Relaxed surfaces of Co4AlMnFe6 (P4/nmm)

Miller indices refer to the conventional cell with roughly a = 4.0 Å, c = 17.1 Å. A slab's termination, or an adsorbate's site, needn't be the most stable one. Unless it was free, the lattice is the bulk crystal's, which may come from another functional.

A (001) slab (2 Al, 8 Co, 12 Fe and 2 Mn atoms, net moment 51.8 μB), relaxed in r2SCAN with the first 12 atoms held:
24
Lattice="4.0068 0 0 0 4.0068 0 0 0 29.9704" pbc="T T F"
Fe 2.003 0 11.418
Fe 0 2.003 11.419
Co 0 0 12.822
Co 2.003 2.003 12.822
Fe 2.003 0 14.224
Fe 0 2.003 14.226
Fe 0 0 15.681
Fe 2.003 2.003 15.681
Fe 2.003 0 17.172
Fe 0 2.003 17.164
Co 0 0 18.503
Co 2.003 2.003 18.503
Co 0 0 7.151
Co 2.003 2.003 7.151
Fe 2.003 0 8.43
Fe 0 2.003 8.431
Fe 0 0 9.959
Fe 2.003 2.003 9.959
Al 2.003 0 20.018
Mn 0 2.003 19.998
Co 0 0 21.461
Co 2.003 2.003 21.461
Al 0 2.003 22.76
Mn 2.003 0 22.869

A (100) slab (6 Al, 24 Co, 36 Fe and 6 Mn atoms, net moment 154.4 μB), relaxed in r2SCAN:
72
Lattice="4.0068 0 0 0 17.1978 0 0 0 24.2971" pbc="T T F"
Co 0 0.053 7.084
Fe 0 5.773 7.103
Fe 2.003 9.96 7.14
Fe 0 11.411 7.097
Co 0 14.241 7.137
Al 2.003 1.457 7.177
Co 0 2.936 7.165
Fe 2.003 4.273 7.192
Fe 2.003 7.219 7.151
Co 0 8.592 7.228
Fe 2.003 12.91 7.188
Mn 2.003 15.785 7.151
Co 2.003 0.004 9.142
Mn 0 1.407 9.133
Fe 0 4.278 9.14
Fe 2.003 5.747 9.131
Fe 0 7.186 9.144
Co 2.003 8.595 9.149
Fe 0 10.004 9.137
Fe 2.003 11.446 9.119
Fe 0 12.933 9.127
Co 2.003 14.27 9.137
Al 0 15.797 9.13
Co 2.003 2.938 9.151
Co 0 0 11.141
Co 0 2.928 11.146
Fe 2.003 10.002 11.147
Fe 0 11.454 11.146
Fe 2.003 12.931 11.141
Co 0 14.273 11.136
Mn 2.003 15.784 11.148
Al 2.003 1.415 11.155
Fe 2.003 4.259 11.157
Fe 0 5.744 11.162
Fe 2.003 7.193 11.153
Co 0 8.598 11.151
Mn 0 1.413 13.149
Fe 0 7.195 13.15
Co 2.003 8.6 13.146
Fe 0 10.005 13.144
Fe 2.003 11.454 13.136
Fe 0 12.939 13.14
Al 0 15.783 13.142
Co 2.003 0 13.156
Co 2.003 2.925 13.161
Fe 0 4.267 13.156
Fe 2.003 5.743 13.151
Co 2.003 14.27 13.151
Co 0 8.603 15.148
Co 0 14.26 15.146
Al 2.003 1.401 15.167
Co 0 2.927 15.16
Fe 2.003 4.265 15.17
Fe 0 5.752 15.178
Fe 2.003 7.194 15.16
Fe 2.003 10.012 15.153
Fe 0 11.451 15.166
Fe 2.003 12.92 15.157
Mn 2.003 15.791 15.164
Co 0 17.194 15.155
Mn 0 1.413 17.147
Fe 0 4.288 17.11
Co 2.003 8.606 17.069
Fe 0 9.979 17.146
Fe 0 12.925 17.105
Co 2.003 14.262 17.132
Al 0 15.74 17.12
Co 2.003 2.957 17.16
Fe 2.003 5.786 17.2
Fe 0 7.238 17.157
Fe 2.003 11.425 17.194
Co 2.003 17.145 17.213

A (101) slab (6 Al, 24 Co, 36 Fe and 6 Mn atoms, net moment 155.3 μB), relaxed in r2SCAN:
72
Lattice="4.0068 0 0 0 17.6584 0 0 0 25.9637" pbc="T T F"
Fe 0 12.126 7.272
Co 2.003 13.477 7.499
Fe 0 4.698 7.62
Fe 2.003 6.293 7.787
Al 0 14.889 7.832
Co 2.003 16.257 8.032
Co 0 7.517 8.216
Mn 0 0.016 8.428
Fe 2.003 8.88 8.402
Co 2.003 1.509 8.75
Fe 0 10.22 8.79
Fe 2.003 11.639 9.023
Fe 0 2.744 9.136
Fe 2.003 4.219 9.222
Co 0 12.964 9.405
Fe 0 5.657 9.732
Mn 2.003 14.465 9.737
Co 2.003 7.037 10.063
Co 0 15.838 10.058
Al 2.003 17.206 10.345
Fe 0 8.393 10.405
Co 0 1.008 10.719
Fe 2.003 9.794 10.708
Fe 2.003 2.325 10.983
Fe 0 11.24 11.068
Fe 0 3.781 11.335
Co 2.003 12.53 11.337
Fe 2.003 5.202 11.658
Al 0 14.007 11.696
Co 0 6.563 12.023
Co 2.003 15.392 12.004
Mn 0 16.757 12.335
Fe 2.003 7.933 12.35
Co 2.003 0.575 12.648
Fe 0 9.34 12.691
Fe 0 1.879 12.961
Fe 2.003 10.778 13.003
Fe 2.003 3.318 13.273
Co 0 12.083 13.315
Fe 0 4.724 13.614
Mn 2.003 13.559 13.629
Co 2.003 6.094 13.941
Co 0 14.924 13.959
Fe 0 7.456 14.305
Al 2.003 16.309 14.267
Co 0 0.128 14.626
Fe 2.003 8.877 14.628
Fe 2.003 1.418 14.896
Fe 0 10.333 14.981
Co 2.003 11.65 15.244
Fe 0 2.864 15.255
Fe 2.003 4.265 15.559
Al 0 13.11 15.619
Co 0 5.621 15.9
Co 2.003 14.479 15.906
Fe 2.003 7.001 16.231
Mn 0 15.852 16.227
Co 2.003 17.352 16.559
Fe 0 8.439 16.742
Fe 2.003 9.914 16.828
Fe 0 1.019 16.94
Fe 2.003 2.438 17.174
Co 0 11.148 17.213
Mn 2.003 12.642 17.536
Fe 0 3.778 17.561
Co 2.003 5.141 17.747
Co 0 14.059 17.931
Al 2.003 15.427 18.132
Fe 0 6.364 18.176
Fe 2.003 7.96 18.343
Co 0 16.839 18.465
Fe 2.003 0.532 18.691

A (102) slab (6 Al, 24 Co, 36 Fe and 6 Mn atoms, net moment 158.1 μB), relaxed in r2SCAN:
72
Lattice="4.0068 0 0 0 18.9732 0 0 0 24.5764" pbc="T T F"
Mn 2.003 14.217 7.176
Co 2.003 0.182 7.317
Fe 2.003 4.825 7.268
Fe 2.003 9.511 7.295
Co 0 15.692 7.743
Fe 0 1.415 7.755
Co 0 6.109 7.829
Fe 0 11.079 7.752
Fe 2.003 2.63 8.374
Fe 2.003 7.312 8.382
Co 2.003 12.058 8.397
Al 2.003 16.869 8.411
Fe 0 8.72 8.749
Fe 0 3.965 8.872
Co 0 18.279 8.873
Al 0 13.485 8.959
Co 2.003 14.727 9.549
Fe 2.003 0.488 9.576
Co 2.003 5.226 9.573
Fe 2.003 10.007 9.584
Fe 0 6.526 10.145
Co 0 11.247 10.124
Mn 0 16.04 10.144
Fe 0 1.831 10.172
Fe 2.003 3.14 10.802
Fe 2.003 7.838 10.773
Mn 2.003 12.612 10.808
Co 2.003 17.399 10.814
Co 0 4.412 11.37
Fe 0 9.196 11.374
Co 0 13.906 11.366
Fe 0 18.615 11.357
Fe 2.003 0.971 12.006
Fe 2.003 5.684 11.977
Co 2.003 10.392 11.966
Al 2.003 15.174 11.976
Fe 0 2.289 12.599
Fe 0 7.002 12.57
Al 0 11.772 12.6
Co 0 16.554 12.611
Co 2.003 3.561 13.207
Fe 2.003 8.331 13.22
Co 2.003 13.041 13.211
Fe 2.003 17.75 13.202
Fe 0 0.135 13.803
Fe 0 4.833 13.775
Co 0 9.547 13.762
Mn 0 14.334 13.769
Fe 2.003 1.447 14.431
Fe 2.003 6.142 14.404
Mn 2.003 10.906 14.432
Co 2.003 15.7 14.452
Co 0 2.747 15.003
Fe 0 7.485 15
Co 0 12.219 15.028
Fe 0 16.939 14.992
Al 2.003 13.461 15.618
Fe 2.003 4.007 15.705
Co 2.003 8.667 15.703
Fe 2.003 18.226 15.827
Fe 0 0.661 16.194
Fe 0 5.343 16.202
Al 0 10.077 16.166
Co 0 14.888 16.18
Co 2.003 1.864 16.748
Fe 2.003 6.558 16.821
Co 2.003 11.254 16.834
Fe 2.003 15.867 16.825
Fe 0 3.148 17.308
Co 0 7.791 17.26
Fe 0 17.436 17.281
Mn 0 12.729 17.401

A (001) slab with H added as an adsorbate (8 Al, 32 Co, 48 Fe, 1 H and 8 Mn atoms, net moment 206.9 μB), relaxed in r2SCAN with the first 48 atoms held:
97
Lattice="8.0137 0 0 0 8.0137 0 0 0 29.9704" pbc="T T F"
Mn 2.003 0 5.851
Mn 6.01 0 5.851
Mn 2.003 4.007 5.851
Mn 6.01 4.007 5.851
Al 0 2.003 5.961
Al 4.007 2.003 5.961
Al 0 6.01 5.961
Al 4.007 6.01 5.961
Co 0 0 7.259
Co 4.007 0 7.259
Co 2.003 2.003 7.259
Co 6.01 2.003 7.259
Co 0 4.007 7.259
Co 4.007 4.007 7.259
Co 2.003 6.01 7.259
Co 6.01 6.01 7.259
Al 2.003 0 8.703
Al 6.01 0 8.703
Mn 0 2.003 8.722
Mn 4.007 2.003 8.722
Al 2.003 4.007 8.703
Al 6.01 4.007 8.703
Mn 0 6.01 8.722
Mn 4.007 6.01 8.722
Co 0 0 10.217
Co 4.007 0 10.217
Co 2.003 2.003 10.217
Co 6.01 2.003 10.217
Co 0 4.007 10.217
Co 4.007 4.007 10.217
Co 2.003 6.01 10.217
Co 6.01 6.01 10.217
Fe 2.003 0 11.548
Fe 6.01 0 11.548
Fe 2.003 4.007 11.548
Fe 6.01 4.007 11.548
Fe 0 2.003 11.557
Fe 4.007 2.003 11.557
Fe 0 6.01 11.557
Fe 4.007 6.01 11.557
Fe 0 0 13.04
Fe 4.007 0 13.04
Fe 2.003 2.003 13.04
Fe 6.01 2.003 13.04
Fe 0 4.007 13.04
Fe 4.007 4.007 13.04
Fe 2.003 6.01 13.04
Fe 6.01 6.01 13.04
Fe 2.004 -0.001 14.498
Fe 6.011 0 14.497
Fe 0 2.004 14.498
Fe 4.006 2.003 14.499
Fe 2.003 4.006 14.497
Fe 6.01 4.007 14.497
Fe 0.001 6.011 14.499
Fe 4.007 6.01 14.499
Co 0.001 0 15.903
Co 2.003 2.003 15.903
Co 6.011 2.005 15.903
Co 4.003 4.005 15.903
Co 8.012 4.006 15.903
Co 2.006 6.009 15.903
Co 6.012 6.014 15.903
Co 4.008 8.011 15.903
Fe 6.011 0.005 17.311
Fe 0.001 2.002 17.309
Fe 4.006 1.998 17.309
Fe 1.999 4.006 17.311
Fe 6.006 4.011 17.308
Fe 0.005 6.011 17.309
Fe 4.01 6.007 17.31
Fe 2.005 8.012 17.311
Fe 2.009 1.994 18.77
Fe 6.012 2.021 18.762
Fe 3.989 3.991 18.763
Fe 7.996 4.005 18.762
Fe 2.017 6.017 18.772
Fe 6.026 6.028 18.763
Fe 0.009 8.008 18.77
Fe 4 8 18.772
Fe 6.014 0.02 20.268
Fe 4.013 1.993 20.286
Fe 8.009 2.008 20.255
Fe 1.984 4.003 20.268
Fe 5.985 4.033 20.275
Fe 0.011 6.004 20.286
Fe 4.032 5.985 20.268
Fe 2.006 8.011 20.323
Co 2.011 2.049 21.598
Co 6.071 2.086 21.575
Co 7.931 3.946 21.575
Co 3.91 3.959 21.59
Co 2.108 5.981 21.58
Co 6.058 6.107 21.59
Co 4.036 7.909 21.58
Co 7.968 8.006 21.598
H 1.568 0.436 22.088

A (001) slab with H added as an adsorbate (8 Al, 32 Co, 48 Fe, 1 H and 8 Mn atoms, net moment 206.9 μB), relaxed in r2SCAN with the first 48 atoms held:
97
Lattice="8.0137 0 0 0 8.0137 0 0 0 29.9704" pbc="T T F"
Mn 2.003 0 5.851
Mn 6.01 0 5.851
Mn 2.003 4.007 5.851
Mn 6.01 4.007 5.851
Al 0 2.003 5.961
Al 4.007 2.003 5.961
Al 0 6.01 5.961
Al 4.007 6.01 5.961
Co 0 0 7.259
Co 4.007 0 7.259
Co 2.003 2.003 7.259
Co 6.01 2.003 7.259
Co 0 4.007 7.259
Co 4.007 4.007 7.259
Co 2.003 6.01 7.259
Co 6.01 6.01 7.259
Al 2.003 0 8.703
Al 6.01 0 8.703
Mn 0 2.003 8.722
Mn 4.007 2.003 8.722
Al 2.003 4.007 8.703
Al 6.01 4.007 8.703
Mn 0 6.01 8.722
Mn 4.007 6.01 8.722
Co 0 0 10.217
Co 4.007 0 10.217
Co 2.003 2.003 10.217
Co 6.01 2.003 10.217
Co 0 4.007 10.217
Co 4.007 4.007 10.217
Co 2.003 6.01 10.217
Co 6.01 6.01 10.217
Fe 2.003 0 11.548
Fe 6.01 0 11.548
Fe 2.003 4.007 11.548
Fe 6.01 4.007 11.548
Fe 0 2.003 11.557
Fe 4.007 2.003 11.557
Fe 0 6.01 11.557
Fe 4.007 6.01 11.557
Fe 0 0 13.04
Fe 4.007 0 13.04
Fe 2.003 2.003 13.04
Fe 6.01 2.003 13.04
Fe 0 4.007 13.04
Fe 4.007 4.007 13.04
Fe 2.003 6.01 13.04
Fe 6.01 6.01 13.04
Fe 2.004 0 14.498
Fe 6.011 0 14.497
Fe 0 2.003 14.499
Fe 4.006 2.003 14.499
Fe 2.003 4.007 14.497
Fe 6.01 4.007 14.497
Fe 0 6.011 14.499
Fe 4.006 6.01 14.499
Co 0.001 0 15.903
Co 4.006 0 15.903
Co 2.005 2.003 15.903
Co 6.012 2.004 15.903
Co 4.004 4.007 15.903
Co 8.01 4.007 15.903
Co 2.005 6.011 15.903
Co 6.012 6.01 15.903
Fe 2.004 0 17.313
Fe 6.009 0 17.309
Fe 0.002 2.005 17.308
Fe 4.009 2.003 17.308
Fe 1.998 4.007 17.31
Fe 6.006 4.007 17.31
Fe 0.002 6.009 17.308
Fe 4.009 6.011 17.308
Fe 4.006 0 18.771
Fe 8.007 0 18.763
Fe 2.017 2.004 18.768
Fe 6.021 2.001 18.764
Fe 3.984 4.007 18.764
Fe 7.996 4.007 18.769
Fe 2.017 6.01 18.768
Fe 6.021 6.013 18.764
Fe 1.991 0 20.256
Fe 6.008 0 20.303
Fe 0.009 2.002 20.268
Fe 4.03 2.017 20.279
Fe 1.981 4.007 20.306
Fe 5.974 4.007 20.271
Fe 0.009 6.011 20.268
Fe 4.03 5.996 20.279
Co 0 0 21.594
Co 3.914 0 21.574
Co 2.079 1.964 21.586
Co 6.094 2.03 21.584
Co 3.926 4.007 21.595
Co 7.878 4.007 21.582
Co 6.094 5.984 21.584
Co 2.079 6.05 21.586
H 1.71 0 22.053

A (001) slab (8 Al, 32 Co, 48 Fe and 8 Mn atoms, net moment 207.3 μB), relaxed in r2SCAN with the first 48 atoms held:
96
Lattice="8.0137 0 0 0 8.0137 0 0 0 29.9704" pbc="T T F"
Mn 2.003 0 5.851
Mn 6.01 0 5.851
Mn 2.003 4.007 5.851
Mn 6.01 4.007 5.851
Al 0 2.003 5.961
Al 4.007 2.003 5.961
Al 0 6.01 5.961
Al 4.007 6.01 5.961
Co 0 0 7.259
Co 4.007 0 7.259
Co 2.003 2.003 7.259
Co 6.01 2.003 7.259
Co 0 4.007 7.259
Co 4.007 4.007 7.259
Co 2.003 6.01 7.259
Co 6.01 6.01 7.259
Al 2.003 0 8.703
Al 6.01 0 8.703
Mn 0 2.003 8.722
Mn 4.007 2.003 8.722
Al 2.003 4.007 8.703
Al 6.01 4.007 8.703
Mn 0 6.01 8.722
Mn 4.007 6.01 8.722
Co 0 0 10.217
Co 4.007 0 10.217
Co 2.003 2.003 10.217
Co 6.01 2.003 10.217
Co 0 4.007 10.217
Co 4.007 4.007 10.217
Co 2.003 6.01 10.217
Co 6.01 6.01 10.217
Fe 2.003 0 11.548
Fe 6.01 0 11.548
Fe 2.003 4.007 11.548
Fe 6.01 4.007 11.548
Fe 0 2.003 11.557
Fe 4.007 2.003 11.557
Fe 0 6.01 11.557
Fe 4.007 6.01 11.557
Fe 0 0 13.04
Fe 4.007 0 13.04
Fe 2.003 2.003 13.04
Fe 6.01 2.003 13.04
Fe 0 4.007 13.04
Fe 4.007 4.007 13.04
Fe 2.003 6.01 13.04
Fe 6.01 6.01 13.04
Fe 2.004 -0.001 14.497
Fe 6.011 -0.001 14.497
Fe 0 2.003 14.498
Fe 4.007 2.003 14.498
Fe 2.004 4.006 14.497
Fe 6.011 4.006 14.497
Fe 0 6.01 14.498
Fe 4.007 6.01 14.498
Co 2.005 2.004 15.902
Co 6.012 2.003 15.902
Co 0 4.005 15.902
Co 4.007 4.005 15.903
Co 2.006 6.01 15.902
Co 6.012 6.01 15.903
Co -0.001 8.012 15.902
Co 4.007 8.011 15.902
Fe 2.003 0.001 17.31
Fe 6.01 0 17.309
Fe 0.003 2.001 17.308
Fe 4.009 2 17.308
Fe 2.003 4.007 17.309
Fe 6.01 4.007 17.31
Fe 0.003 6.008 17.308
Fe 4.01 6.007 17.308
Fe 2.015 2.014 18.764
Fe 6.023 2.011 18.765
Fe 3.996 3.994 18.765
Fe 8.006 3.994 18.765
Fe 2.018 6.02 18.765
Fe 6.023 6.021 18.765
Fe 3.997 7.999 18.765
Fe 8.003 8.002 18.764
Fe 1.989 0.015 20.277
Fe 5.998 0.011 20.278
Fe 0.016 1.987 20.273
Fe 4.022 1.983 20.275
Fe 1.992 4.019 20.278
Fe 5.996 4.021 20.272
Fe 0.021 5.995 20.275
Fe 4.023 5.994 20.281
Co 2.069 2.076 21.586
Co 6.089 2.077 21.585
Co 3.94 3.922 21.588
Co 7.94 3.928 21.585
Co 2.078 6.079 21.588
Co 6.095 6.077 21.588
Co 3.938 7.939 21.588
Co 7.941 7.948 21.586

A (001) slab with N added as an adsorbate (8 Al, 32 Co, 48 Fe, 8 Mn and 1 N atoms, net moment 206.2 μB), relaxed in r2SCAN with the first 48 atoms held:
97
Lattice="8.0137 0 0 0 8.0137 0 0 0 29.9704" pbc="T T F"
Mn 2.003 0 5.851
Mn 6.01 0 5.851
Mn 2.003 4.007 5.851
Mn 6.01 4.007 5.851
Al 0 2.003 5.961
Al 4.007 2.003 5.961
Al 0 6.01 5.961
Al 4.007 6.01 5.961
Co 0 0 7.259
Co 4.007 0 7.259
Co 2.003 2.003 7.259
Co 6.01 2.003 7.259
Co 0 4.007 7.259
Co 4.007 4.007 7.259
Co 2.003 6.01 7.259
Co 6.01 6.01 7.259
Al 2.003 0 8.703
Al 6.01 0 8.703
Mn 0 2.003 8.722
Mn 4.007 2.003 8.722
Al 2.003 4.007 8.703
Al 6.01 4.007 8.703
Mn 0 6.01 8.722
Mn 4.007 6.01 8.722
Co 0 0 10.217
Co 4.007 0 10.217
Co 2.003 2.003 10.217
Co 6.01 2.003 10.217
Co 0 4.007 10.217
Co 4.007 4.007 10.217
Co 2.003 6.01 10.217
Co 6.01 6.01 10.217
Fe 2.003 0 11.548
Fe 6.01 0 11.548
Fe 2.003 4.007 11.548
Fe 6.01 4.007 11.548
Fe 0 2.003 11.557
Fe 4.007 2.003 11.557
Fe 0 6.01 11.557
Fe 4.007 6.01 11.557
Fe 0 0 13.04
Fe 4.007 0 13.04
Fe 2.003 2.003 13.04
Fe 6.01 2.003 13.04
Fe 0 4.007 13.04
Fe 4.007 4.007 13.04
Fe 2.003 6.01 13.04
Fe 6.01 6.01 13.04
Fe 2.003 0 14.497
Fe 6.01 0 14.497
Fe 0 2.003 14.498
Fe 4.007 2.003 14.497
Fe 2.003 4.007 14.497
Fe 6.01 4.007 14.497
Fe 0 6.01 14.497
Fe 4.007 6.01 14.498
Co 0 0 15.903
Co 4.007 0.001 15.902
Co 2.004 2.003 15.902
Co 6.009 2.003 15.902
Co 0 4.007 15.903
Co 4.007 4.006 15.902
Co 2.004 6.01 15.903
Co 6.01 6.01 15.903
Fe 2.007 0.004 17.309
Fe 6.006 0.004 17.309
Fe 0 2.003 17.305
Fe 4.007 2.003 17.311
Fe 2.007 4.003 17.31
Fe 6.006 4.003 17.31
Fe 0 6.01 17.299
Fe 4.007 6.01 17.305
Fe 0 0.029 18.756
Fe 4.007 0.001 18.777
Fe 2.004 2.003 18.777
Fe 6.009 2.003 18.777
Fe 0 3.978 18.757
Fe 4.007 4.006 18.777
Fe 2.032 6.01 18.757
Fe 5.981 6.01 18.757
Fe 0 6.01 20.079
Fe 2.019 0.016 20.292
Fe 5.994 0.016 20.292
Fe 0 2.003 20.33
Fe 4.007 2.003 20.348
Fe 2.019 3.991 20.292
Fe 5.994 3.991 20.292
Fe 4.007 6.011 20.33
Co 1.957 2.002 21.603
Co 6.057 2.002 21.603
Co 0 4.125 21.588
Co 4.007 4.054 21.603
Co 1.885 6.01 21.588
Co 6.129 6.01 21.588
Co 0 7.895 21.588
Co 4.007 7.968 21.603
N 0 6.01 22.076

A (001) slab with N added as an adsorbate (8 Al, 32 Co, 48 Fe, 8 Mn and 1 N atoms, net moment 205.6 μB), relaxed in r2SCAN with the first 48 atoms held:
97
Lattice="8.0137 0 0 0 8.0137 0 0 0 29.9704" pbc="T T F"
Co 0 0 5.901
Co 4.007 0 5.901
Co 2.003 2.003 5.901
Co 6.01 2.003 5.901
Co 0 4.007 5.901
Co 4.007 4.007 5.901
Co 2.003 6.01 5.901
Co 6.01 6.01 5.901
Fe 2.003 0 7.18
Fe 6.01 0 7.18
Fe 0 2.003 7.181
Fe 4.007 2.003 7.181
Fe 2.003 4.007 7.18
Fe 6.01 4.007 7.18
Fe 0 6.01 7.181
Fe 4.007 6.01 7.181
Fe 0 0 8.709
Fe 4.007 0 8.709
Fe 2.003 2.003 8.709
Fe 6.01 2.003 8.709
Fe 0 4.007 8.709
Fe 4.007 4.007 8.709
Fe 2.003 6.01 8.709
Fe 6.01 6.01 8.709
Fe 2.003 0 10.168
Fe 6.01 0 10.168
Fe 0 2.003 10.169
Fe 4.007 2.003 10.169
Fe 2.003 4.007 10.168
Fe 6.01 4.007 10.168
Fe 0 6.01 10.169
Fe 4.007 6.01 10.169
Co 0 0 11.572
Co 4.007 0 11.572
Co 2.003 2.003 11.572
Co 6.01 2.003 11.572
Co 0 4.007 11.572
Co 4.007 4.007 11.572
Co 2.003 6.01 11.572
Co 6.01 6.01 11.572
Fe 2.003 0 12.974
Fe 6.01 0 12.974
Fe 0 2.003 12.976
Fe 4.007 2.003 12.976
Fe 2.003 4.007 12.974
Fe 6.01 4.007 12.974
Fe 0 6.01 12.976
Fe 4.007 6.01 12.976
Fe 0 0 14.434
Fe 4.007 0 14.434
Fe 2.003 2.003 14.433
Fe 6.01 2.003 14.433
Fe 0 4.007 14.433
Fe 4.007 4.007 14.432
Fe 2.003 6.011 14.433
Fe 6.01 6.011 14.433
Fe 2 0 15.929
Fe 6.013 0 15.929
Fe 0 2 15.917
Fe 4.007 2.005 15.913
Fe 2.006 4.007 15.924
Fe 6.008 4.007 15.924
Fe 0 6.013 15.917
Fe 4.007 6.009 15.913
Co 0 0 17.273
Co 4.007 0 17.259
Co 2.006 2.009 17.264
Co 6.008 2.009 17.264
Co 0 4.007 17.253
Co 4.007 4.007 17.267
Co 2.006 6.004 17.264
Co 6.008 6.004 17.264
Al 2.023 0 18.757
Al 5.991 0 18.757
Mn 0 2.035 18.753
Mn 4.007 2.002 18.754
Al 1.998 4.007 18.783
Al 6.015 4.007 18.783
Mn 0 5.979 18.753
Mn 4.007 6.011 18.754
Co 0 0 20.064
Co 4.007 0 20.22
Co 1.997 1.998 20.206
Co 6.017 1.998 20.206
Co 4.007 4.007 20.212
Co 1.997 6.015 20.206
Co 6.017 6.015 20.206
Co 0 4.007 20.276
Al 4.007 1.99 21.498
Al 4.007 6.023 21.498
Mn 1.958 0 21.642
Mn 6.056 0 21.642
Al 0 1.906 21.57
Mn 2.007 4.007 21.625
Mn 6.007 4.007 21.625
Al 0 6.107 21.57
N 0 0 22.112

A (001) slab (8 Al, 32 Co, 48 Fe and 8 Mn atoms, net moment 207.4 μB), relaxed in r2SCAN with the first 48 atoms held:
96
Lattice="8.0137 0 0 0 8.0137 0 0 0 29.9704" pbc="T T F"
Mn 2.003 0 5.851
Mn 6.01 0 5.851
Mn 2.003 4.007 5.851
Mn 6.01 4.007 5.851
Al 0 2.003 5.961
Al 4.007 2.003 5.961
Al 0 6.01 5.961
Al 4.007 6.01 5.961
Co 0 0 7.259
Co 4.007 0 7.259
Co 2.003 2.003 7.259
Co 6.01 2.003 7.259
Co 0 4.007 7.259
Co 4.007 4.007 7.259
Co 2.003 6.01 7.259
Co 6.01 6.01 7.259
Al 2.003 0 8.703
Al 6.01 0 8.703
Mn 0 2.003 8.722
Mn 4.007 2.003 8.722
Al 2.003 4.007 8.703
Al 6.01 4.007 8.703
Mn 0 6.01 8.722
Mn 4.007 6.01 8.722
Co 0 0 10.217
Co 4.007 0 10.217
Co 2.003 2.003 10.217
Co 6.01 2.003 10.217
Co 0 4.007 10.217
Co 4.007 4.007 10.217
Co 2.003 6.01 10.217
Co 6.01 6.01 10.217
Fe 2.003 0 11.548
Fe 6.01 0 11.548
Fe 2.003 4.007 11.548
Fe 6.01 4.007 11.548
Fe 0 2.003 11.557
Fe 4.007 2.003 11.557
Fe 0 6.01 11.557
Fe 4.007 6.01 11.557
Fe 0 0 13.04
Fe 4.007 0 13.04
Fe 2.003 2.003 13.04
Fe 6.01 2.003 13.04
Fe 0 4.007 13.04
Fe 4.007 4.007 13.04
Fe 2.003 6.01 13.04
Fe 6.01 6.01 13.04
Fe 2.003 0 14.498
Fe 6.01 0 14.498
Fe 0 2.003 14.498
Fe 4.007 2.003 14.498
Fe 2.003 4.007 14.498
Fe 6.01 4.007 14.498
Fe 0 6.01 14.498
Fe 4.007 6.01 14.498
Co 0 0.002 15.903
Co 4.007 0.002 15.903
Co 2.003 2.002 15.903
Co 6.01 2.002 15.903
Co 0 4.009 15.903
Co 4.007 4.009 15.903
Co 2.003 6.009 15.903
Co 6.01 6.009 15.903
Fe 0 2.006 17.308
Fe 4.007 2.006 17.309
Fe 2.003 4.004 17.31
Fe 6.01 4.004 17.31
Fe 0 6.013 17.309
Fe 4.007 6.013 17.308
Fe 2.004 8.011 17.31
Fe 6.01 8.011 17.31
Fe 0 0.02 18.765
Fe 4.007 0.018 18.766
Fe 2.003 1.985 18.765
Fe 6.011 1.985 18.765
Fe 0 4.025 18.766
Fe 4.007 4.027 18.765
Fe 2.004 5.992 18.765
Fe 6.01 5.992 18.765
Fe 0 2.03 20.275
Fe 4.007 2.033 20.27
Fe 2.004 3.979 20.272
Fe 6.01 3.979 20.272
Fe 0 6.04 20.27
Fe 4.007 6.037 20.275
Fe 2.003 7.986 20.273
Fe 6.011 7.986 20.273
Co 0 0.121 21.592
Co 4.007 0.131 21.589
Co 2.006 1.879 21.59
Co 6.008 1.879 21.59
Co 0 4.138 21.589
Co 4.007 4.128 21.592
Co 2.001 5.885 21.591
Co 6.013 5.885 21.591
